Relaxed point defects in YPO4 (P21/c)

Each is one defect in a periodic cell, named by the atoms that it adds and removes. Nearby atoms may have rearranged, and its site needn't be the most stable one. Unless it was free, the lattice is the bulk crystal's, which may come from another functional.

N in place of one O atom (NO63P16Y16, charge +1), loosely relaxed in r2SCAN:
96
Lattice="-4.6646 6.7767 6.3904 4.6646 6.7767 -6.3904 -7.9202 6.7767 -6.3791" pbc="T T T"
O -1.282 11.576 -10.323
O -3.594 12.824 -9.362
O -5.469 11.277 -8.724
P -4.615 12.484 -8.263
Y -1.519 12.528 -8.211
O -1.603 10.186 -7.959
O -5.639 13.596 -8.026
Y -5.702 9.074 -7.945
Y 0.577 9.149 -7.786
Y -5.701 15.926 -7.76
P -2.64 9.099 -7.647
O -1.83 7.888 -7.135
O -3.747 12.156 -7.057
O -3.63 9.512 -6.558
O 0.388 10.853 -6.2
O -5.874 17.654 -6.208
O -7.353 12.27 -5.867
O -5.891 10.144 -5.846
O 0.36 8.21 -5.63
N -6.052 8.665 -5.634
O -1.467 12.425 -5.629
O -5.894 14.981 -5.621
O -7.656 19.285 -5.625
P -0.608 11.252 -5.108
P -6.871 18.06 -5.112
P -6.901 11.124 -4.982
O -4.043 6.937 -4.936
Y -3.7 11.234 -4.925
O 2.301 6.76 -4.779
O -1.627 10.158 -4.759
O -7.93 16.984 -4.817
O -3.908 13.589 -4.741
Y -1.765 7.804 -4.604
O -8.072 10.256 -4.594
Y -7.996 14.621 -4.592
Y -8.166 7.824 -4.544
P 1.264 7.847 -4.457
P -5.02 8.021 -4.466
P -4.97 14.656 -4.444
O 0.322 4.774 -3.949
O 2.099 9.03 -3.914
O -5.909 11.564 -3.933
O 0.315 11.607 -3.945
O -4.183 15.87 -3.913
O -4.188 9.134 -3.823
O -6.063 7.437 -3.507
O 0.25 7.43 -3.389
O -5.977 14.221 -3.369
O -1.998 6.08 -3.073
O -8.203 12.868 -3.069
O -1.893 12.909 -2.989
O -10.034 11.276 -2.47
O -3.701 11.291 -2.451
O -3.769 4.482 -2.441
O -8.256 8.729 -2.401
O -1.949 8.713 -2.427
O -8.212 15.551 -2.45
P -9.188 12.459 -1.956
P -2.959 5.694 -1.94
P -2.897 12.49 -1.904
Y 0.111 5.726 -1.843
Y -6.13 12.534 -1.776
Y 0.152 12.519 -1.774
O -4.015 6.773 -1.64
O 0.027 10.128 -1.584
O -6.268 10.151 -1.59
O -10.214 13.545 -1.588
O -3.945 13.561 -1.58
O 0.055 3.331 -1.538
Y -4.063 9.143 -1.37
P -1.035 2.284 -1.252
P -1.025 9.056 -1.259
P -7.313 9.079 -1.249
O -2.013 5.389 -0.774
O -8.253 12.122 -0.796
O -0.316 1.028 -0.736
O -6.498 7.868 -0.742
O -0.232 7.851 -0.697
O -1.977 12.132 -0.739
O -2.023 2.724 -0.159
O -8.304 9.498 -0.153
O -2.03 9.497 -0.183
O -4.257 10.846 0.174
O -6.067 12.46 0.732
O -4.275 8.163 0.762
P -5.263 11.248 1.261
Y -2.291 4.409 1.403
Y -8.493 11.229 1.389
Y -2.206 11.203 1.37
O -2.278 6.772 1.596
O -6.314 10.177 1.568
Y -6.404 7.835 1.829
P -3.326 7.848 1.913
O -2.495 9.06 2.41
O -4.29 7.48 3.051
O -6.621 8.797 3.947

N in place of one O atom (NO63P16Y16, charge +3), loosely relaxed in r2SCAN:
96
Lattice="-4.6646 6.7767 6.3904 4.6646 6.7767 -6.3904 -7.9202 6.7767 -6.3791" pbc="T T T"
O -1.298 11.715 -10.287
O -3.569 12.868 -9.287
O -5.442 11.255 -8.797
Y -6.057 8.993 -8.266
P -4.626 12.445 -8.235
Y -1.574 12.477 -8.125
O -5.648 13.56 -7.992
Y 0.57 9.147 -7.769
O -1.74 10.154 -7.834
Y -5.711 15.905 -7.709
P -2.725 9.031 -7.601
O -1.975 7.831 -7.068
O -3.777 12.075 -7.016
O -3.638 9.512 -6.255
O -5.875 10.116 -6.219
O 0.41 10.841 -6.188
N -4.959 8.966 -6.122
O -5.893 17.669 -6.146
O -7.32 12.186 -5.937
O 0.313 8.207 -5.617
O -1.442 12.425 -5.635
O -5.939 14.996 -5.587
O -7.785 19.217 -5.595
P -6.802 11.034 -5.113
P -0.561 11.261 -5.093
P -6.891 18.077 -5.046
O -3.936 6.937 -4.934
O 2.229 6.744 -4.778
O -7.951 10.137 -4.722
O -1.579 10.186 -4.699
Y -3.533 11.451 -4.722
O -3.912 13.686 -4.738
O -7.885 16.958 -4.675
P -4.833 8.089 -4.565
Y -8.029 14.63 -4.58
Y -8.354 7.809 -4.507
Y -1.723 7.793 -4.527
P 1.222 7.855 -4.449
P -5.018 14.699 -4.408
O -6.207 7.771 -4.122
O -5.792 11.416 -4.073
O 0.337 4.816 -3.941
O 2.109 9.016 -3.94
O 0.359 11.673 -3.948
O -4.288 15.93 -3.849
O -4.089 9.105 -3.731
O 0.243 7.477 -3.341
O -6.019 14.199 -3.347
O -2.026 6.047 -3.076
O -8.22 12.849 -3.058
O -2.013 12.811 -3.088
O -10.027 11.221 -2.47
O -3.773 4.432 -2.412
O -1.941 8.679 -2.387
O -8.294 8.765 -2.402
O -3.791 11.314 -2.351
O -8.413 15.559 -2.275
P -2.995 5.677 -1.942
P -9.209 12.42 -1.947
P -2.945 12.523 -1.881
Y 0.076 5.756 -1.838
Y -6.157 12.475 -1.762
Y 0.169 12.456 -1.76
O -0.109 3.413 -1.659
O -4.09 6.747 -1.725
O 0.039 10.124 -1.597
O -6.284 10.155 -1.595
O -10.269 13.481 -1.585
O -3.987 13.599 -1.576
P -7.324 9.075 -1.266
Y -4.064 9.133 -1.344
P -1.06 2.289 -1.243
P -1.018 9.064 -1.238
O -2.061 5.421 -0.755
O -6.481 7.847 -0.846
O -8.277 12.092 -0.783
O -1.967 12.241 -0.755
O -0.106 1.173 -0.715
O -0.234 7.871 -0.639
O -2.018 9.57 -0.197
O -2.036 2.663 -0.129
O -8.269 9.441 -0.107
O -4.248 10.794 0.219
O -4.296 8.056 0.715
O -6.072 12.424 0.727
P -5.251 11.239 1.288
Y -2.23 4.395 1.408
Y -8.482 11.219 1.407
Y -2.177 11.226 1.372
O -2.268 6.719 1.583
O -6.29 10.159 1.64
P -3.313 7.797 1.835
Y -6.417 7.872 1.814
O -2.464 9.029 2.266
O -4.236 7.553 3.063
O -6.642 8.63 4.009

N in place of one O atom (NO63P16Y16, atomic moments summing to 0.7 μB), loosely relaxed in r2SCAN:
96
Lattice="-4.6646 6.7767 6.3904 4.6646 6.7767 -6.3904 -7.9202 6.7767 -6.3791" pbc="T T T"
O -1.296 11.579 -10.335
O -3.508 12.873 -9.396
O -5.286 11.219 -8.898
P -4.515 12.429 -8.324
Y -1.481 12.522 -8.185
O -1.614 10.164 -7.967
N -5.636 13.552 -7.971
Y -5.708 9.131 -7.785
Y 0.572 9.129 -7.776
Y -5.701 15.953 -7.789
P -2.656 9.081 -7.654
O -1.838 7.883 -7.121
O -3.633 12.132 -7.115
O -3.66 9.487 -6.565
O -5.89 10.841 -6.215
O 0.403 10.824 -6.201
O -5.878 17.625 -6.202
O -1.392 12.458 -5.655
O -5.898 14.942 -5.66
O -5.91 8.193 -5.631
O 0.383 8.173 -5.621
O -7.706 12.448 -5.647
O -7.695 19.229 -5.649
P -6.893 11.243 -5.124
P -0.598 11.248 -5.118
P -6.885 18.026 -5.116
Y -3.834 11.188 -4.981
O -3.936 6.792 -4.778
O -7.94 10.165 -4.815
O -1.649 10.175 -4.802
O -3.934 13.56 -4.763
O -7.929 16.943 -4.809
O 2.361 6.786 -4.734
Y -8.028 7.805 -4.578
Y -1.749 7.806 -4.576
Y -8.042 14.582 -4.587
P -4.986 7.865 -4.459
P -4.989 14.635 -4.467
P 1.304 7.862 -4.442
O 0.325 4.811 -3.933
O -4.182 9.071 -3.925
O 2.107 9.075 -3.924
O -5.969 11.565 -3.95
O 0.324 11.571 -3.943
O -4.195 15.847 -3.932
O -5.983 7.45 -3.37
O -5.999 14.221 -3.389
O 0.307 7.457 -3.347
O -1.943 6.108 -3.007
O -8.211 12.889 -3.009
O -1.926 12.874 -3.014
O -3.753 4.489 -2.456
O -8.223 8.778 -2.451
O -10.026 11.281 -2.468
O -3.739 11.267 -2.452
O -1.964 8.756 -2.436
O -8.241 15.521 -2.434
P -2.945 5.692 -1.924
P -9.217 12.48 -1.927
P -2.93 12.473 -1.925
Y 0.074 5.744 -1.774
Y -6.165 12.526 -1.802
Y 0.121 12.521 -1.798
O 0.014 3.37 -1.58
O -3.988 6.772 -1.606
O 0.011 10.145 -1.569
O -6.261 10.164 -1.567
O -3.982 13.55 -1.619
O -10.268 13.551 -1.606
Y -4.092 9.142 -1.382
P -1.038 2.296 -1.265
P -7.315 9.088 -1.264
P -1.05 9.081 -1.254
O -8.297 12.146 -0.753
O -0.233 1.092 -0.729
O -2.033 5.358 -0.745
O -6.516 7.878 -0.733
O -0.29 7.865 -0.693
O -2.012 12.161 -0.745
O -2.042 2.712 -0.18
O -8.319 9.501 -0.18
O -2.06 9.522 -0.186
O -4.259 10.843 0.196
O -6.071 12.457 0.744
O -4.29 8.186 0.758
P -5.26 11.256 1.283
Y -2.212 4.417 1.394
Y -8.495 11.197 1.396
Y -2.211 11.192 1.4
O -2.317 6.782 1.616
O -6.31 10.18 1.596
Y -6.417 7.809 1.806
P -3.367 7.855 1.931
O -2.561 9.059 2.463
O -4.371 7.442 3.016
O -6.626 8.745 3.952

N in place of one O atom (NO63P16Y16, charge +2, atomic moments summing to 0.8 μB), loosely relaxed in r2SCAN:
96
Lattice="-4.6646 6.7767 6.3904 4.6646 6.7767 -6.3904 -7.9202 6.7767 -6.3791" pbc="T T T"
O -1.311 11.653 -10.289
O -3.529 12.936 -9.31
O -5.355 11.26 -8.894
P -4.568 12.438 -8.281
Y -6.009 9.119 -8.122
Y -1.539 12.456 -8.137
O -1.681 10.111 -7.875
O -5.611 13.51 -7.944
Y 0.59 9.125 -7.758
P -2.641 8.965 -7.677
Y -5.715 15.911 -7.721
O -1.872 7.773 -7.152
O -3.68 12.009 -7.102
O -3.536 9.306 -6.284
N -4.713 8.554 -6.208
O -5.92 10.624 -6.218
O 0.365 10.838 -6.191
O -5.881 17.633 -6.148
O -7.629 12.422 -5.709
O 0.332 8.195 -5.6
O -1.461 12.449 -5.647
O -5.919 14.987 -5.612
O -7.774 19.194 -5.62
P -6.882 11.187 -5.153
P -0.616 11.269 -5.095
P -6.898 18.043 -5.065
Y -3.777 11.324 -4.865
O 2.268 6.759 -4.768
O -7.98 10.181 -4.786
O -3.954 13.6 -4.753
O -3.84 6.776 -4.709
O -1.647 10.195 -4.727
O -7.902 16.929 -4.717
P -4.776 7.963 -4.595
Y -8.041 14.565 -4.609
Y -1.685 7.783 -4.505
Y -8.32 7.865 -4.548
P 1.255 7.86 -4.435
P -5.018 14.664 -4.428
O -6.18 7.669 -4.23
O -5.945 11.553 -3.997
O 0.342 4.83 -3.926
O 2.12 9.035 -3.93
O 0.321 11.653 -3.95
O -4.218 15.86 -3.873
O -4.135 9.078 -3.791
O -6.036 14.23 -3.362
O 0.285 7.485 -3.316
O -1.935 6.08 -2.985
O -8.247 12.884 -2.996
O -1.96 12.862 -3.044
O -3.732 4.442 -2.433
O -1.949 8.72 -2.404
O -8.282 8.803 -2.434
O -10.045 11.236 -2.446
O -3.775 11.295 -2.417
O -8.369 15.546 -2.318
P -2.97 5.683 -1.921
P -9.245 12.444 -1.909
P -2.946 12.503 -1.915
Y 0.08 5.781 -1.77
Y -6.165 12.462 -1.809
Y 0.122 12.492 -1.782
O -4.068 6.749 -1.709
O -0.12 3.457 -1.632
O -6.272 10.155 -1.581
O 0.024 10.154 -1.586
O -10.32 13.498 -1.576
O -3.994 13.576 -1.605
P -7.31 9.065 -1.289
Y -4.074 9.136 -1.344
P -1.064 2.323 -1.226
P -1.028 9.088 -1.245
O -6.462 7.832 -0.911
O -2.005 12.201 -0.755
O -0.106 1.219 -0.68
O -2.085 5.414 -0.706
O -0.225 7.893 -0.682
O -8.315 12.111 -0.74
O -2.03 9.531 -0.178
O -2.055 2.686 -0.121
O -8.251 9.406 -0.121
O -4.253 10.804 0.222
O -4.323 8.098 0.744
O -6.079 12.418 0.756
P -5.248 11.24 1.308
Y -2.229 4.44 1.42
Y -8.476 11.17 1.414
Y -2.181 11.216 1.374
O -2.314 6.77 1.63
O -6.281 10.149 1.654
Y -6.446 7.832 1.834
P -3.363 7.846 1.895
O -2.537 9.078 2.347
O -4.303 7.56 3.088
O -6.636 8.661 4.023

N in place of one O atom (NO127P32Y32, charge -1), relaxed in r2SCAN:
192
Lattice="0 13.5533 0 -12.5848 6.7767 0.0113 3.2555 6.7767 12.7695" pbc="T T T"
O -4.262 4.068 0.179
O -10.545 10.834 0.193
O -4.251 10.832 0.19
O -10.544 17.61 0.187
O -6.068 5.679 0.742
O -6.06 12.45 0.735
O -12.349 12.455 0.741
O -4.289 14.979 0.724
O -12.353 19.225 0.738
O -10.584 8.187 0.768
O -4.288 8.182 0.761
O -10.585 14.966 0.76
P -5.262 4.472 1.27
P -11.552 11.245 1.277
P -5.251 11.25 1.277
P -11.547 18.022 1.274
Y -2.207 4.405 1.408
Y -8.49 11.196 1.418
Y -2.193 11.197 1.44
Y -8.496 17.97 1.411
O -0.019 3.396 1.573
O -8.607 6.788 1.621
O -2.32 6.771 1.611
O -6.302 10.173 1.592
O -0.004 10.166 1.579
O -8.617 13.559 1.609
O -2.338 13.561 1.585
O -6.311 16.949 1.584
Y -6.421 7.806 1.817
Y -0.131 7.8 1.801
Y -6.425 14.58 1.807
Y -0.145 14.565 1.837
P -3.365 7.849 1.932
P -9.659 7.861 1.94
P -9.661 14.635 1.932
P -3.38 14.64 1.91
O -4.34 4.792 2.444
O -4.328 11.576 2.447
O -2.561 15.837 2.441
O -10.617 18.349 2.442
O -2.552 9.048 2.462
O -8.85 9.065 2.472
O -10.63 11.567 2.453
O -8.854 15.839 2.465
O -4.367 7.436 3.017
O -10.663 14.218 3.016
O -4.422 14.245 2.965
O -10.655 20.999 3.027
O -6.586 6.099 3.383
O -0.293 6.096 3.371
O -6.605 12.883 3.37
O -0.275 12.86 3.368
O -2.113 4.486 3.911
O -0.316 8.732 3.944
O -2.039 11.204 3.906
O -8.401 11.261 3.939
O -0.299 15.558 3.94
O -8.389 18.032 3.932
O -6.619 8.75 3.956
O -6.638 15.531 3.962
P -1.304 5.68 4.452
P -7.585 12.467 4.468
P -1.338 12.502 4.47
P -7.593 19.242 4.468
Y -4.526 5.731 4.599
Y -10.826 12.516 4.599
Y -4.451 12.559 4.599
Y -10.876 19.29 4.593
O -2.344 6.764 4.772
O -4.638 10.141 4.813
O -10.93 10.164 4.842
O -8.648 13.538 4.782
N -2.412 13.573 4.779
O -10.932 16.913 4.81
O -4.664 16.928 4.815
O -8.64 20.317 4.781
Y -8.752 9.128 5.004
Y -2.446 9.155 4.977
Y -2.464 15.823 4.996
Y -8.756 15.908 5.003
P -5.691 9.074 5.128
P 0.601 9.065 5.117
P -5.717 15.861 5.138
P 0.603 15.86 5.13
O -0.381 5.351 5.627
O -6.678 12.144 5.647
O -0.345 12.107 5.613
O -6.67 18.921 5.643
O -4.902 7.859 5.663
O 1.407 7.862 5.655
O -4.938 14.656 5.694
O 1.415 14.656 5.655
O -6.696 9.488 6.214
O -0.401 9.472 6.206
O -6.728 16.29 6.214
O -0.4 16.252 6.225
O -8.917 10.83 6.587
O -2.635 10.829 6.579
O -8.931 17.621 6.579
O -2.634 17.615 6.573
O -2.66 8.184 7.138
O -10.727 12.454 7.132
O -10.737 19.24 7.144
O -4.442 19.232 7.129
O -4.459 12.444 7.156
O -8.956 14.968 7.157
O -2.687 15.006 7.204
O -8.954 21.741 7.154
P -3.634 11.244 7.666
Y -0.58 11.213 7.739
P -9.921 11.25 7.669
P -9.931 18.033 7.666
P -3.636 18.023 7.657
Y -6.857 11.204 7.773
Y -6.875 17.977 7.786
Y -0.59 17.964 7.773
O -0.69 6.781 7.998
O -4.677 10.161 7.985
O 1.606 10.179 7.967
O -6.983 13.568 8.018
O -0.698 13.574 8.002
O -4.694 16.956 7.978
O 1.613 16.954 7.979
O -6.983 20.342 8.014
Y 1.494 7.807 8.182
Y -4.79 14.582 8.196
Y 1.493 14.588 8.183
Y -4.79 21.355 8.183
P -1.737 7.861 8.311
P -8.033 14.643 8.33
P -1.743 14.646 8.344
P -8.031 21.419 8.328
O -0.929 9.064 8.843
O -8.997 11.582 8.84
O -2.706 11.574 8.835
O -2.716 18.348 8.837
O -9.006 18.355 8.841
O -7.23 15.848 8.864
O -0.925 15.843 8.878
O -7.228 22.625 8.859
O -9.036 14.227 9.414
O -2.73 14.218 9.439
O -9.034 21.005 9.415
O -2.739 21 9.4
O 1.331 6.105 9.76
O -4.957 12.885 9.78
O 1.333 12.889 9.766
O -4.961 19.656 9.769
O 1.305 8.751 10.328
O -6.764 11.26 10.321
O -0.474 11.265 10.314
O -4.994 15.528 10.349
O 1.302 15.531 10.341
O -6.77 18.038 10.322
O -0.478 18.038 10.314
O -4.997 22.3 10.338
P 0.33 19.241 10.848
P -5.962 12.464 10.859
P 0.332 12.466 10.85
P -5.962 19.241 10.854
Y -9.205 12.523 10.989
Y -2.903 12.516 10.987
Y -9.201 19.299 10.986
Y -2.907 19.296 10.979
O -3.023 10.145 11.196
O -7.012 13.54 11.175
O -0.714 13.541 11.175
O -9.309 16.929 11.2
O -3.02 16.926 11.204
O -7.011 20.317 11.171
O -0.719 20.318 11.159
O -9.311 23.707 11.206
Y -0.827 9.138 11.37
Y -7.126 15.908 11.396
Y -0.824 15.913 11.389
Y -7.124 22.687 11.383
P 2.225 9.077 11.505
P -4.07 15.853 11.523
P 2.224 15.856 11.515
P -4.073 22.623 11.511
O 3.026 7.873 12.041
O -5.04 12.136 12.034
O 1.258 12.136 12.021
O 3.029 14.649 12.043
O -5.04 18.912 12.027
O 1.254 18.91 12.018
O -3.274 21.415 12.041
O -3.27 14.647 12.06
O 1.217 9.5 12.58
O -5.073 16.271 12.607
O 1.226 16.27 12.604
O -5.073 23.041 12.598
